Relaxed surfaces of Nb7Sn7Co6Au8 (Amm2)

Miller indices refer to the conventional cell with roughly a = 4.2 Å, b = 4.2 Å, c = 55.0 Å. A slab's termination, or an adsorbate's site, needn't be the most stable one. Unless it was free, the lattice is the bulk crystal's, which may come from another functional.

A (001) slab (8 Au, 6 Co, 7 Nb and 7 Sn atoms), relaxed in RPBE:
28
Lattice="4.2488 0 0 0 4.2429 0 0 0 41.3587" pbc="T T F"
Au 0 0 7.404
Au 2.124 2.121 7.502
Au 2.124 0 9.434
Au 0 2.121 9.649
Sn 0 0 11.614
Nb 2.124 2.121 11.691
Co 2.124 0 13.18
Nb 0 0 14.665
Sn 2.124 2.121 14.682
Co 0 2.121 16.177
Sn 0 0 17.674
Nb 2.124 2.121 17.679
Co 2.124 0 19.178
Nb 0 0 20.68
Sn 2.124 2.121 20.681
Co 0 2.121 22.182
Sn 0 0 23.688
Nb 2.124 2.121 23.682
Co 2.124 0 25.182
Nb 0 0 26.696
Sn 2.124 2.121 26.68
Co 0 2.121 28.179
Sn 0 0 29.748
Nb 2.124 2.121 29.669
Au 2.124 0 31.713
Au 0 2.121 31.927
Au 2.124 2.121 33.859
Au 0 0 33.958

A (001) slab with O added as an adsorbate (16 Au, 12 Co, 14 Nb, 1 O and 14 Sn atoms), relaxed in RPBE with the first 48 atoms held:
57
Lattice="4.2488 4.2429 0 -4.2488 4.2429 0 0 0 41.3587" pbc="T T F"
Au 0 0 6.154
Au 0 4.243 6.154
Au -2.124 2.121 6.252
Au 2.124 2.121 6.252
Au -2.124 4.243 8.184
Au 2.124 4.243 8.184
Au 0 2.121 8.399
Au 0 6.364 8.399
Sn 0 0 10.364
Nb -2.124 2.121 10.441
Nb 2.124 2.121 10.441
Sn 0 4.243 10.364
Co -2.124 4.243 11.93
Co 2.124 4.243 11.93
Nb 0 0 13.415
Sn -2.124 2.121 13.432
Sn 2.124 2.121 13.432
Nb 0 4.243 13.415
Co 0 2.121 14.927
Co 0 6.364 14.927
Sn 0 0 16.424
Nb -2.124 2.121 16.429
Nb 2.124 2.121 16.429
Sn 0 4.243 16.424
Co -2.124 4.243 17.928
Co 2.124 4.243 17.928
Nb 0 0 19.43
Sn -2.124 2.121 19.431
Sn 2.124 2.121 19.431
Nb 0 4.243 19.43
Co 0 2.121 20.932
Co 0 6.364 20.932
Sn 0 0 22.438
Nb -2.124 2.121 22.432
Nb 2.124 2.121 22.432
Sn 0 4.243 22.438
Co -2.124 4.243 23.932
Co 2.124 4.243 23.932
Nb 0 0 25.446
Sn -2.124 2.121 25.43
Sn 2.124 2.121 25.43
Nb 0 4.243 25.446
Co 0 2.121 26.929
Co 0 6.364 26.929
Nb -2.124 2.121 28.419
Nb 2.124 2.121 28.419
Sn 0 0 28.498
Sn 0 4.243 28.498
Au -2.132 4.239 30.346
Au 2.043 4.248 30.375
Au -0.113 2.059 30.797
Au -0.131 6.414 30.804
Au -2.195 2.592 32.704
Au 0.432 4.227 32.74
Au -2.205 5.857 32.73
Au 3.232 4.217 32.964
O -3.293 4.218 33.715

A (001) slab (16 Au, 12 Co, 14 Nb and 14 Sn atoms), relaxed in RPBE with the first 48 atoms held:
56
Lattice="4.2488 4.2429 0 -4.2488 4.2429 0 0 0 41.3587" pbc="T T F"
Au 0 0 6.154
Au 0 4.243 6.154
Au -2.124 2.121 6.252
Au 2.124 2.121 6.252
Au -2.124 4.243 8.184
Au 2.124 4.243 8.184
Au 0 2.121 8.399
Au 0 6.364 8.399
Sn 0 0 10.364
Nb -2.124 2.121 10.441
Nb 2.124 2.121 10.441
Sn 0 4.243 10.364
Co -2.124 4.243 11.93
Co 2.124 4.243 11.93
Nb 0 0 13.415
Sn -2.124 2.121 13.432
Sn 2.124 2.121 13.432
Nb 0 4.243 13.415
Co 0 2.121 14.927
Co 0 6.364 14.927
Sn 0 0 16.424
Nb -2.124 2.121 16.429
Nb 2.124 2.121 16.429
Sn 0 4.243 16.424
Co -2.124 4.243 17.928
Co 2.124 4.243 17.928
Nb 0 0 19.43
Sn -2.124 2.121 19.431
Sn 2.124 2.121 19.431
Nb 0 4.243 19.43
Co 0 2.121 20.932
Co 0 6.364 20.932
Sn 0 0 22.438
Nb -2.124 2.121 22.432
Nb 2.124 2.121 22.432
Sn 0 4.243 22.438
Co -2.124 4.243 23.932
Co 2.124 4.243 23.932
Nb 0 0 25.446
Sn -2.124 2.121 25.43
Sn 2.124 2.121 25.43
Nb 0 4.243 25.446
Co 0 2.121 26.929
Co 0 6.364 26.929
Nb -2.124 2.121 28.419
Nb 2.124 2.121 28.419
Sn 0 0 28.498
Sn 0 4.243 28.498
Au -2.121 4.244 30.323
Au 2.121 4.246 30.36
Au 0.006 2.12 30.843
Au 0.003 6.373 30.844
Au -2.117 2.758 32.736
Au -2.121 5.726 32.737
Au 0.613 4.248 32.81
Au 3.611 4.245 32.81

A (001) slab with O2H added as an adsorbate (16 Au, 12 Co, 1 H, 14 Nb, 2 O and 14 Sn atoms), relaxed in RPBE with the first 48 atoms held:
59
Lattice="4.2488 4.2429 0 -4.2488 4.2429 0 0 0 41.3587" pbc="T T F"
Au 0 0 6.154
Au 0 4.243 6.154
Au -2.124 2.121 6.252
Au 2.124 2.121 6.252
Au -2.124 4.243 8.184
Au 2.124 4.243 8.184
Au 0 2.121 8.399
Au 0 6.364 8.399
Sn 0 0 10.364
Nb -2.124 2.121 10.441
Nb 2.124 2.121 10.441
Sn 0 4.243 10.364
Co -2.124 4.243 11.93
Co 2.124 4.243 11.93
Nb 0 0 13.415
Sn -2.124 2.121 13.432
Sn 2.124 2.121 13.432
Nb 0 4.243 13.415
Co 0 2.121 14.927
Co 0 6.364 14.927
Sn 0 0 16.424
Nb -2.124 2.121 16.429
Nb 2.124 2.121 16.429
Sn 0 4.243 16.424
Co -2.124 4.243 17.928
Co 2.124 4.243 17.928
Nb 0 0 19.43
Sn -2.124 2.121 19.431
Sn 2.124 2.121 19.431
Nb 0 4.243 19.43
Co 0 2.121 20.932
Co 0 6.364 20.932
Sn 0 0 22.438
Nb -2.124 2.121 22.432
Nb 2.124 2.121 22.432
Sn 0 4.243 22.438
Co -2.124 4.243 23.932
Co 2.124 4.243 23.932
Nb 0 0 25.446
Sn -2.124 2.121 25.43
Sn 2.124 2.121 25.43
Nb 0 4.243 25.446
Co 0 2.121 26.929
Co 0 6.364 26.929
Nb -2.124 2.121 28.419
Nb 2.124 2.121 28.419
Sn 0 0 28.498
Sn 0 4.243 28.498
Au -2.102 4.245 30.344
Au 2.131 4.281 30.396
Au 0.088 2.087 30.733
Au -0.022 6.446 30.868
Au -1.964 2.637 32.622
Au 0.457 4.243 32.733
Au -2.021 5.794 32.754
Au 3.25 4.234 32.998
O -3.562 4.905 34.347
O -3.003 3.684 34.978
H -2.244 4.072 35.458

A (001) slab with O2H added as an adsorbate (16 Au, 12 Co, 1 H, 14 Nb, 2 O and 14 Sn atoms), relaxed in RPBE with the first 48 atoms held:
59
Lattice="4.2488 4.2429 0 -4.2488 4.2429 0 0 0 41.3587" pbc="T T F"
Au 0 0 6.154
Au 0 4.243 6.154
Au -2.124 2.121 6.252
Au 2.124 2.121 6.252
Au -2.124 4.243 8.184
Au 2.124 4.243 8.184
Au 0 2.121 8.399
Au 0 6.364 8.399
Sn 0 0 10.364
Nb -2.124 2.121 10.441
Nb 2.124 2.121 10.441
Sn 0 4.243 10.364
Co -2.124 4.243 11.93
Co 2.124 4.243 11.93
Nb 0 0 13.415
Sn -2.124 2.121 13.432
Sn 2.124 2.121 13.432
Nb 0 4.243 13.415
Co 0 2.121 14.927
Co 0 6.364 14.927
Sn 0 0 16.424
Nb -2.124 2.121 16.429
Nb 2.124 2.121 16.429
Sn 0 4.243 16.424
Co -2.124 4.243 17.928
Co 2.124 4.243 17.928
Nb 0 0 19.43
Sn -2.124 2.121 19.431
Sn 2.124 2.121 19.431
Nb 0 4.243 19.43
Co 0 2.121 20.932
Co 0 6.364 20.932
Sn 0 0 22.438
Nb -2.124 2.121 22.432
Nb 2.124 2.121 22.432
Sn 0 4.243 22.438
Co -2.124 4.243 23.932
Co 2.124 4.243 23.932
Nb 0 0 25.446
Sn -2.124 2.121 25.43
Sn 2.124 2.121 25.43
Nb 0 4.243 25.446
Co 0 2.121 26.929
Co 0 6.364 26.929
Nb -2.124 2.121 28.419
Nb 2.124 2.121 28.419
Sn 0 0 28.498
Sn 0 4.243 28.498
Au -2.124 4.215 30.485
Au 2.125 4.269 30.466
Au 0.096 2.108 30.684
Au -0.092 6.355 30.683
Au 2.127 6.354 32.545
Au 0.019 4.22 32.668
Au -0.019 8.461 32.675
Au -2.112 6.295 32.776
O 2.076 2.44 34.891
O -2.372 5.498 35.671
H -1.461 5.306 35.977
